Relaxed point defects in CdCN2 (R-3m)

Each is one defect in a periodic cell, named by the atoms that it adds and removes. Nearby atoms may have rearranged, and its site needn't be the most stable one. Unless it was free, the lattice is the bulk crystal's, which may come from another functional.

Cd in place of one N atom (C16Cd17N31, charge +2, atomic moments summing to 0.6 μB), loosely relaxed in r2SCAN+rVV10:
64
Lattice="7.0455 -4.0677 -4.8509 0 8.1354 -4.8509 7.0455 4.0677 4.8509" pbc="T T T"
C 7.046 0.076 -7.202
C 5.326 3.078 -7.244
C 8.765 3.075 -7.247
C 7.045 6.085 -7.205
N 3.418 6.186 -6.086
N 10.672 6.188 -6.085
N 7.045 0.02 -5.976
N 8.742 3.049 -6.013
N 5.347 3.052 -6.01
N 7.044 6.081 -5.953
Cd 5.118 5.139 -5.065
Cd 8.979 5.137 -5.074
Cd 7.046 -4.033 -4.866
Cd 3.529 2.035 -4.81
Cd 7.045 1.99 -4.788
Cd 10.565 2.037 -4.813
Cd 1.757 5.17 -4.784
Cd 12.332 5.168 -4.789
N 3.598 4.131 -3.681
N 10.494 4.129 -3.679
N 7.046 -2.03 -3.572
N 5.205 0.96 -3.64
N 8.887 0.962 -3.636
N 1.751 7.172 -3.623
N 5.258 7.18 -3.602
N 8.839 7.183 -3.602
N 12.343 7.174 -3.621
Cd 7.037 5.582 -2.904
C 7.044 3.263 -2.783
C 5.197 0.925 -2.412
C 8.894 0.927 -2.408
C 3.609 4.117 -2.447
C 10.482 4.115 -2.444
C 5.2 7.249 -2.368
C 8.894 7.252 -2.367
N 7.044 3.21 -1.596
N 1.716 1.068 -1.25
N 5.216 0.924 -1.183
N 8.873 0.926 -1.179
N 12.375 1.07 -1.248
N 3.607 4.096 -1.219
N 10.483 4.094 -1.217
N 7.047 10.194 -1.173
N 5.243 7.22 -1.137
N 8.849 7.222 -1.136
Cd 7.042 0.092 -0.055
Cd 3.457 0.037 -0.015
Cd 10.639 0.034 -0.02
Cd 5.263 3.011 0.023
Cd 8.826 3.014 0.022
Cd 1.781 3.064 -0.029
Cd 12.312 3.066 -0.03
Cd 7.044 6.268 0.157
N 5.361 5.071 1.139
N 8.731 5.07 1.137
N 3.5 2.044 1.165
N 10.593 2.042 1.165
N 7.048 2.066 1.216
N 7.046 8.268 1.271
C 3.563 2.083 2.389
C 10.528 2.081 2.388
C 5.352 5.103 2.377
C 8.74 5.102 2.375
C 7.047 2.06 2.451

Cd in place of one N atom (C16Cd17N31, charge -2, atomic moments summing to 0.5 μB), loosely relaxed in r2SCAN+rVV10:
64
Lattice="7.0455 -4.0677 -4.8509 0 8.1354 -4.8509 7.0455 4.0677 4.8509" pbc="T T T"
C 5.357 3.001 -7.241
C 8.736 2.999 -7.244
N 7.044 6.497 -6.22
N 7.045 -0.036 -6.11
N 5.401 2.974 -6.02
N 8.691 2.972 -6.023
N 3.636 6.165 -5.984
N 10.453 6.165 -5.984
Cd 3.545 2.041 -4.857
Cd 10.548 2.042 -4.857
Cd 7.047 1.91 -4.822
Cd 1.818 5.141 -4.809
Cd 5.414 5.121 -4.824
Cd 8.678 5.118 -4.829
Cd 12.272 5.141 -4.81
Cd 10.623 8.165 -4.809
N 7.047 -2.068 -3.784
N 5.165 0.873 -3.645
N 8.931 0.873 -3.644
N 3.464 4.008 -3.583
N 10.63 4.009 -3.581
N 1.735 7.115 -3.626
N 12.358 7.117 -3.624
N 5.303 7.554 -3.632
N 8.787 7.554 -3.629
C 7.048 2.855 -2.797
Cd 7.038 5.322 -2.675
C 7.046 -1.836 -2.563
C 3.6 -1.978 -2.362
C 10.492 -1.977 -2.362
C 5.113 0.936 -2.42
C 8.979 0.934 -2.419
C 3.474 4.013 -2.367
C 10.618 4.014 -2.365
C 5.038 7.531 -2.438
C 9.052 7.53 -2.435
N 7.046 2.953 -1.617
N 1.736 0.97 -1.22
N 5.102 1.043 -1.201
N 8.987 1.041 -1.2
N 12.35 0.969 -1.22
N 4.81 7.435 -1.242
N 9.278 7.434 -1.239
N 7.044 10.147 -1.201
N 3.513 4.046 -1.132
N 10.579 4.046 -1.13
Cd 7.047 6.142 -0.125
Cd 3.467 0.033 0.04
Cd 7.045 0.196 -0.042
Cd 1.764 2.992 -0.036
Cd 12.33 2.992 -0.037
Cd 5.247 3.083 0.011
Cd 8.845 3.082 0.01
Cd 7.044 12.184 0.002
N 7.045 8.126 1.132
N 7.047 2.251 1.204
N 5.269 5.102 1.177
N 8.824 5.101 1.177
N 3.493 2.078 1.262
N 10.603 2.075 1.262
C 7.045 2.13 2.429
C 5.282 5.067 2.401
C 8.807 5.067 2.401
C 7.045 8.114 2.362
